Relaxed structures: Pbcn W2C(010) on Fm-3m Cu(111)

3 cells of W2C(010) on 13 of Cu(111), with [101] along [2-31]; the film is strained by +2.7% and −4.7% in the plane and +1.1% along its normal. The learned potential PET-MAD placed the film on the substrate, for up to three pairs of terminations. DFT then relaxed up to 6 Å on each side of the interface, with the rest of the substrate held and the rest of the film rigid, and the same atoms of each slab alone.

The interface (24 C, 78 Cu and 48 W atoms), relaxed in r2SCAN+rVV10:
150
Lattice="-1.262 6.5574 0 -10.0957 -4.3716 0 0 0 38.4" pbc="T T F"
Cu -8.833 -3.648 7.649
Cu -10.095 -1.462 7.649
Cu -7.571 -1.462 7.649
Cu -5.047 -1.462 7.649
Cu -8.833 0.724 7.649
Cu -6.309 0.724 7.649
Cu -3.785 0.724 7.649
Cu -1.261 0.724 7.649
Cu -7.571 2.909 7.649
Cu -5.047 2.909 7.649
Cu -2.523 2.909 7.649
Cu -3.785 5.095 7.649
Cu -1.261 5.095 7.649
Cu -10.096 -2.92 9.677
Cu -7.572 -2.92 9.677
Cu -8.834 -0.734 9.677
Cu -6.31 -0.734 9.677
Cu -3.786 -0.734 9.677
Cu -10.096 1.452 9.677
Cu -7.572 1.452 9.677
Cu -5.048 1.452 9.677
Cu -2.524 1.452 9.677
Cu -6.31 3.638 9.677
Cu -3.786 3.638 9.677
Cu -1.262 3.638 9.677
Cu -2.524 5.824 9.677
Cu -10.091 -4.369 11.709
Cu -8.829 -2.184 11.709
Cu -6.305 -2.184 11.709
Cu -10.091 0.002 11.709
Cu -7.567 0.002 11.709
Cu -5.043 0.002 11.709
Cu -2.519 0.002 11.709
Cu -8.829 2.188 11.709
Cu -6.305 2.188 11.709
Cu -3.781 2.188 11.709
Cu -1.257 2.188 11.709
Cu -5.043 4.374 11.709
Cu -2.519 4.374 11.709
Cu -8.809 -3.634 13.736
Cu -8.812 0.727 13.73
Cu -1.247 0.721 13.725
Cu -7.571 2.933 13.749
Cu -10.103 -1.442 13.774
Cu -7.567 -1.446 13.771
Cu -5.054 -1.448 13.771
Cu -6.298 0.733 13.774
Cu -3.794 0.726 13.756
Cu -5.046 2.909 13.775
Cu -2.507 2.922 13.765
Cu -3.809 5.095 13.762
Cu -1.259 5.089 13.758
Cu -10.043 -2.915 15.743
Cu -10.051 1.448 15.733
Cu -2.501 1.417 15.738
Cu -2.555 5.792 15.745
Cu -7.558 -2.845 15.846
Cu -8.855 -0.703 15.806
Cu -7.567 1.507 15.767
Cu -3.736 3.61 15.808
Cu -6.325 3.659 15.808
Cu -6.3 -0.711 15.859
Cu -3.805 -0.724 15.855
Cu -5.046 1.449 15.859
Cu -1.25 3.697 15.944
Cu -1.279 6.45 17.627
Cu -7.633 0.117 17.745
Cu -1.235 2.04 17.702
Cu -3.68 2.028 17.814
Cu -8.939 2.309 17.789
Cu -5.003 4.238 17.757
Cu -2.472 -0.18 17.926
Cu -6.326 2.185 17.9
Cu -8.904 -2.061 17.951
Cu -6.296 -2.191 18.107
Cu -5.083 0.002 18.084
Cu -10.043 0.135 18.548
Cu -2.536 4.205 18.525
C -9.89 1.894 19.724
C -2.758 2.522 19.741
C -5.692 -1.063 19.799
W -3.661 -1.195 20.049
W -0.57 -0.198 20.039
W -7.861 1.706 20.013
W -4.788 2.727 20.009
W -7.723 -0.933 20.052
W -0.72 2.467 20.073
C -9.25 -1.44 21.419
C -2.13 -0.668 21.398
C -6.323 2.216 21.37
W -2.688 3.979 21.448
W -8.592 -3.349 21.497
W -5.734 -2.43 21.513
W -5.653 0.304 21.515
W -9.955 0.468 21.454
W -2.794 1.237 21.515
W -0.684 -0.234 22.944
W -7.742 1.76 22.945
W -4.909 2.679 22.944
C -7.167 -2.887 23.003
W -3.543 -1.151 22.956
W -7.838 -0.968 22.96
C -4.222 0.765 23.006
W -0.611 2.491 22.953
C -1.276 4.409 22.992
W -8.62 -3.263 24.505
W -9.917 0.416 24.503
C -7.797 0.401 24.549
W -5.672 0.388 24.506
W -2.767 1.144 24.508
C -0.645 1.125 24.548
C -4.851 4.039 24.546
W -2.729 4.027 24.502
W -6.976 4.053 24.504
C -5.694 -1.058 26.017
C -9.9 1.856 26.017
C -2.749 2.585 26.017
W -3.546 -1.077 26.061
W -7.84 -1.041 26.062
W -7.752 1.838 26.061
W -4.895 2.602 26.062
W -0.601 2.566 26.061
W -1.95 6.245 26.062
W -8.589 -3.339 27.595
W -5.745 -2.421 27.595
C -9.269 -1.421 27.578
C -2.118 -0.693 27.578
W -5.645 0.304 27.595
W -9.951 0.494 27.595
W -2.8 1.222 27.595
C -6.325 2.222 27.578
W -2.7 3.947 27.595
W -3.556 -1.14 29.092
W -7.831 -0.978 29.094
W -0.68 -0.249 29.094
W -7.762 1.774 29.092
W -0.611 2.503 29.092
W -4.886 2.665 29.094
C -7.167 -2.881 29.168
C -4.223 0.762 29.168
C -1.278 4.405 29.168
W -8.785 -3.401 30.47
W -5.541 -2.349 30.464
W -5.84 0.242 30.47
W -9.748 0.565 30.464
W -2.596 1.294 30.464
W -2.896 3.885 30.47
C -7.797 0.397 30.818
C -0.646 1.126 30.818
C -4.852 4.04 30.818

The strained slab of Pbcn W2C(010) alone (24 C and 48 W atoms), relaxed in r2SCAN+rVV10:
72
Lattice="-1.262 6.5574 0 -10.0957 -4.3716 0 0 0 25.6" pbc="T T F"
C -5.692 -1.053 7.234
C -9.899 1.862 7.234
C -2.747 2.59 7.234
W -3.739 -1.25 7.572
W -7.644 -0.853 7.572
W -0.493 -0.125 7.572
W -7.946 1.664 7.572
W -0.794 2.392 7.572
W -4.7 2.79 7.572
C -9.268 -1.416 8.839
C -2.116 -0.687 8.839
C -6.323 2.227 8.839
W -8.626 -3.335 9.039
W -5.702 -2.412 9.04
W -5.682 0.309 9.039
W -9.909 0.503 9.04
W -2.758 1.231 9.04
W -2.737 3.951 9.039
C -7.164 -2.873 10.511
W -3.535 -1.144 10.455
W -7.849 -0.959 10.455
W -0.698 -0.23 10.455
C -4.22 0.77 10.511
W -7.742 1.77 10.455
W -0.59 2.499 10.455
W -4.904 2.684 10.455
C -1.275 4.413 10.511
W -8.621 -3.253 12.016
W -9.914 0.422 12.016
W -5.677 0.39 12.016
W -2.763 1.15 12.016
W -2.732 4.033 12.016
W -6.97 4.065 12.016
C -7.796 0.405 12.054
C -0.644 1.134 12.054
C -4.851 4.048 12.054
C -5.693 -1.051 13.53
C -9.9 1.863 13.53
C -2.748 2.592 13.53
W -3.545 -1.069 13.575
W -7.839 -1.034 13.576
W -7.752 1.845 13.575
W -4.894 2.609 13.576
W -0.6 2.574 13.575
W -1.95 6.252 13.576
W -8.588 -3.332 15.108
W -5.744 -2.413 15.108
C -9.268 -1.414 15.092
C -2.117 -0.685 15.092
W -5.644 0.311 15.108
W -9.95 0.501 15.108
W -2.799 1.229 15.108
C -6.324 2.229 15.092
W -2.699 3.954 15.108
W -3.555 -1.133 16.606
W -7.83 -0.971 16.608
W -0.679 -0.242 16.608
W -7.761 1.781 16.606
W -0.61 2.51 16.606
W -4.885 2.672 16.608
C -7.166 -2.874 16.681
C -4.222 0.769 16.681
C -1.277 4.412 16.681
W -8.784 -3.394 17.983
W -5.54 -2.342 17.977
W -5.839 0.249 17.983
W -9.747 0.572 17.977
W -2.596 1.301 17.977
W -2.895 3.893 17.983
C -7.796 0.404 18.332
C -0.645 1.133 18.332
C -4.852 4.047 18.332

The interface (24 C, 78 Cu and 48 W atoms), relaxed in r2SCAN+rVV10:
150
Lattice="-1.262 6.5574 0 -10.0957 -4.3716 0 0 0 38.4" pbc="T T F"
Cu -8.833 -3.648 7.673
Cu -10.095 -1.462 7.673
Cu -7.571 -1.462 7.673
Cu -5.047 -1.462 7.673
Cu -8.833 0.724 7.673
Cu -6.309 0.724 7.673
Cu -3.785 0.724 7.673
Cu -1.261 0.724 7.673
Cu -7.571 2.909 7.673
Cu -5.047 2.909 7.673
Cu -2.523 2.909 7.673
Cu -3.785 5.095 7.673
Cu -1.261 5.095 7.673
Cu -10.096 -2.92 9.701
Cu -7.572 -2.92 9.701
Cu -8.834 -0.734 9.701
Cu -6.31 -0.734 9.701
Cu -3.786 -0.734 9.701
Cu -10.096 1.452 9.701
Cu -7.572 1.452 9.701
Cu -5.048 1.452 9.701
Cu -2.524 1.452 9.701
Cu -6.31 3.638 9.701
Cu -3.786 3.638 9.701
Cu -1.262 3.638 9.701
Cu -2.524 5.824 9.701
Cu -10.091 -4.369 11.733
Cu -8.829 -2.184 11.733
Cu -6.305 -2.184 11.733
Cu -10.091 0.002 11.733
Cu -7.567 0.002 11.733
Cu -5.043 0.002 11.733
Cu -2.519 0.002 11.733
Cu -8.829 2.188 11.733
Cu -6.305 2.188 11.733
Cu -3.781 2.188 11.733
Cu -1.257 2.188 11.733
Cu -5.043 4.374 11.733
Cu -2.519 4.374 11.733
Cu -8.818 -3.638 13.772
Cu -10.1 -1.445 13.826
Cu -7.572 -1.439 13.807
Cu -5.052 -1.445 13.784
Cu -8.815 0.711 13.756
Cu -6.284 0.725 13.773
Cu -3.777 0.739 13.774
Cu -1.25 0.734 13.777
Cu -7.57 2.936 13.765
Cu -5.041 2.925 13.803
Cu -2.517 2.932 13.814
Cu -3.8 5.092 13.789
Cu -1.268 5.084 13.766
Cu -10.065 1.397 15.73
Cu -7.534 1.479 15.732
Cu -10.044 -2.925 15.822
Cu -7.56 -2.857 15.843
Cu -3.795 -0.706 15.827
Cu -5.032 1.477 15.839
Cu -2.508 1.452 15.815
Cu -6.325 3.678 15.831
Cu -2.535 5.792 15.771
Cu -8.844 -0.749 15.921
Cu -6.287 -0.718 15.886
Cu -3.759 3.643 15.915
Cu -1.265 3.659 15.981
Cu -11.313 2.029 17.669
Cu -8.867 2.179 17.67
Cu -2.465 -0.089 17.834
Cu -7.554 0.15 17.796
Cu -1.226 2.013 17.849
Cu -3.733 2.114 17.927
Cu -6.335 2.265 17.854
Cu -5.08 4.397 17.858
Cu -5.07 0.062 17.963
Cu -6.319 -2.116 18.135
Cu -10.005 -0.029 18.136
Cu -8.905 -2.359 18.348
Cu -2.62 4.277 18.374
C -4.341 1.143 19.748
C -7.322 -2.49 19.821
C -1.318 4.838 19.783
W -0.739 0.19 20.036
W -7.939 2.151 20.035
W -3.719 -0.765 20.087
W -7.872 -0.553 20.146
W -4.938 3.066 20.074
W -0.802 2.887 20.166
W -8.725 -2.949 21.386
W -5.838 -2.014 21.399
C -2.215 -0.278 21.412
W -5.773 0.685 21.371
W -10.048 0.918 21.387
W -2.911 1.64 21.385
C -6.455 2.605 21.402
W -2.82 4.343 21.384
C -9.38 -1.012 21.474
W -7.935 -0.664 23.011
W -3.666 -0.652 22.978
C -5.798 -0.649 22.986
W -0.796 0.075 22.977
C -10.015 2.262 22.989
W -7.879 2.258 22.977
W -5.006 2.988 22.969
C -2.872 2.991 22.983
W -0.736 3.003 23.011
C -4.966 4.444 24.449
W -8.719 -2.862 24.523
W -5.838 -2.101 24.51
W -10.046 0.827 24.524
C -7.907 0.807 24.457
W -5.768 0.786 24.514
C -0.764 1.528 24.456
W -2.902 1.551 24.512
W -2.83 4.435 24.514
C -7.28 -2.473 26.041
W -3.656 -0.756 26.05
C -4.335 1.169 26.041
W -7.863 2.158 26.05
W -0.712 2.887 26.05
C -1.391 4.812 26.041
W -7.956 -0.548 26.053
W -0.805 0.18 26.053
W -5.011 3.094 26.053
W -8.698 -2.947 27.535
W -5.861 -2.002 27.537
W -5.753 0.696 27.535
W -10.067 0.912 27.537
W -2.916 1.64 27.537
W -2.809 4.339 27.535
C -9.383 -1.017 27.56
C -2.232 -0.289 27.56
C -6.438 2.626 27.56
W -7.969 -0.682 29.142
W -3.644 -0.627 29.141
W -0.818 0.046 29.142
W -7.851 2.288 29.141
W -5.024 2.961 29.142
W -0.7 3.016 29.141
C -5.806 -0.654 29.166
C -10.012 2.26 29.166
C -2.861 2.989 29.166
W -8.864 -2.734 30.429
W -5.687 -2.217 30.427
W -9.893 0.697 30.427
W -5.919 0.909 30.429
W -2.742 1.425 30.427
W -2.975 4.552 30.429
C -7.908 0.808 30.791
C -0.757 1.536 30.791
C -4.963 4.451 30.791

The strained slab of Pbcn W2C(010) alone (24 C and 48 W atoms), relaxed in r2SCAN+rVV10:
72
Lattice="-1.262 6.5574 0 -10.0957 -4.3716 0 0 0 24" pbc="T T F"
C -7.27 -2.452 6.512
C -4.325 1.191 6.513
C -1.381 4.834 6.513
W -3.804 -0.713 6.867
W -7.789 -0.548 6.867
W -0.638 0.181 6.867
W -8.011 2.201 6.867
W -0.86 2.93 6.867
W -4.844 3.095 6.867
W -8.758 -2.935 8.067
W -5.78 -1.968 8.067
C -9.372 -0.995 8.099
C -2.221 -0.266 8.099
W -5.814 0.708 8.067
W -9.986 0.946 8.066
W -2.835 1.674 8.066
C -6.428 2.648 8.099
W -2.869 4.351 8.066
W -7.95 -0.625 9.681
C -5.797 -0.63 9.684
W -3.644 -0.635 9.682
W -0.799 0.104 9.681
C -10.003 2.284 9.684
W -7.85 2.279 9.682
W -5.005 3.018 9.681
C -2.852 3.013 9.684
W -0.699 3.008 9.682
W -8.704 -2.835 11.227
W -5.835 -2.068 11.227
W -10.042 0.846 11.227
C -7.901 0.827 11.161
W -5.759 0.808 11.227
W -2.89 1.575 11.227
C -0.749 1.555 11.161
C -4.956 4.469 11.161
W -2.814 4.451 11.227
C -7.27 -2.451 12.747
C -4.326 1.192 12.747
C -1.381 4.835 12.747
W -3.647 -0.734 12.755
W -7.946 -0.526 12.758
W -0.795 0.203 12.758
W -7.853 2.181 12.755
W -0.702 2.909 12.755
W -5.002 3.117 12.758
W -8.688 -2.924 14.241
W -5.851 -1.98 14.242
W -5.744 0.719 14.241
W -10.058 0.935 14.242
W -2.907 1.663 14.242
W -2.799 4.362 14.241
C -9.373 -0.994 14.265
C -2.222 -0.266 14.265
C -6.428 2.649 14.265
W -7.959 -0.66 15.848
W -3.634 -0.604 15.847
W -0.808 0.069 15.848
W -7.841 2.31 15.847
W -5.014 2.983 15.848
W -0.69 3.039 15.847
C -5.796 -0.631 15.871
C -10.003 2.283 15.871
C -2.852 3.012 15.871
W -8.854 -2.711 17.135
W -5.677 -2.195 17.132
W -9.883 0.72 17.132
W -5.91 0.932 17.135
W -2.732 1.448 17.132
W -2.965 4.575 17.135
C -7.898 0.83 17.496
C -0.747 1.559 17.496
C -4.954 4.473 17.496
